Relaxed crystal structures

InVTe2O8 (P21/c), relaxed in r2SCAN+rVV10:
{"group": "P2_1/c", "cell": {"a": 7.831, "b": 5.122, "c": 17.894, "beta": 112.01}, "sites": [["In", "4e", 0.0231, 0.2216, 0.1748], ["V", "4e", 0.2879, 0.2029, 0.4265], ["Te", "4e", 0.2049, 0.6505, 0.0669], ["Te", "4e", 0.3525, 0.7359, 0.2796], ["O", "4e", 0.0323, 0.1096, 0.5678], ["O", "4e", 0.0985, 0.1075, 0.904], ["O", "4e", 0.1173, 0.5639, 0.2516], ["O", "4e", 0.2427, 0.5687, 0.8597], ["O", "4e", 0.274, 0.0302, 0.2143], ["O", "4e", 0.3444, 0.0845, 0.5284], ["O", "4e", 0.3592, 0.5587, 0.1761], ["O", "4e", 0.4524, 0.1257, 0.9169]]}

InVO4 (Pnma), relaxed in r2SCAN+rVV10:
{"group": "Pnma", "cell": {"a": 9.62, "b": 6.66, "c": 5.073}, "sites": [["In", "4a", 0, 0, 0], ["V", "4c", 0.1821, 0.25, 0.4925], ["O", "4c", 0.1183, 0.25, 0.8185], ["O", "4c", 0.3644, 0.25, 0.4339], ["O", "8d", 0.1202, 0.0462, 0.3447]]}

In2TeO5 (Pnma), relaxed in r2SCAN:
{"group": "Pnma", "cell": {"a": 7.273, "b": 3.739, "c": 15.1}, "sites": [["In", "4c", 0.0766, 0.25, 0.0919], ["In", "4c", 0.3228, 0.75, 0.2428], ["Te", "4c", 0.0956, 0.25, 0.4162], ["O", "4c", 0.2783, 0.25, 0.3233], ["O", "4c", 0.352, 0.25, 0.4988], ["O", "4c", 0.3523, 0.25, 0.1551], ["O", "4c", 0.0632, 0.75, 0.1766], ["O", "4c", 0.086, 0.75, 0.371]]}

InVO4 (P-1), relaxed in r2SCAN+rVV10:
{"group": "P-1", "cell": {"a": 6.911, "b": 8.488, "c": 9.535, "alpha": 97.36, "beta": 105.23, "gamma": 101.58}, "sites": [["In", "2i", 0.7587, 0.6912, 0.4166], ["In", "2i", 0.476, 0.9026, 0.2151], ["In", "2i", 0.9741, 0.3046, 0.0203], ["V", "2i", 0.0099, 0.9979, 0.2602], ["V", "2i", 0.2072, 0.6019, 0.3426], ["V", "2i", 0.5268, 0.3018, 0.1342], ["O", "2i", 0.6504, 0.4832, 0.2453], ["O", "2i", 0.2589, 0.4388, 0.4101], ["O", "2i", 0.072, 0.6927, 0.4345], ["O", "2i", 0.1637, 0.0854, 0.4283], ["O", "2i", 0.4476, 0.7366, 0.3601], ["O", "2i", 0.7789, 0.8674, 0.2663], ["O", "2i", 0.5398, 0.1496, 0.2347], ["O", "2i", 0.149, 0.8853, 0.1733], ["O", "2i", 0.3575, 0.7355, 0.0098], ["O", "2i", 0.2798, 0.2939, 0.0483], ["O", "2i", 0.9465, 0.141, 0.1672], ["O", "2i", 0.0648, 0.5414, 0.1536]]}

InVO4 (P-1), relaxed in r2SCAN+rVV10:
{"group": "P-1", "cell": {"a": 4.729, "b": 5.622, "c": 4.954, "alpha": 88.4, "beta": 92.27, "gamma": 87.28}, "sites": [["In", "2i", 0.4956, 0.6983, 0.2388], ["V", "2i", 0.0246, 0.1815, 0.2542], ["O", "2i", 0.2077, 0.902, 0.4496], ["O", "2i", 0.7844, 0.9013, 0.0354], ["O", "2i", 0.2482, 0.3781, 0.3945], ["O", "2i", 0.7506, 0.3767, 0.1151]]}
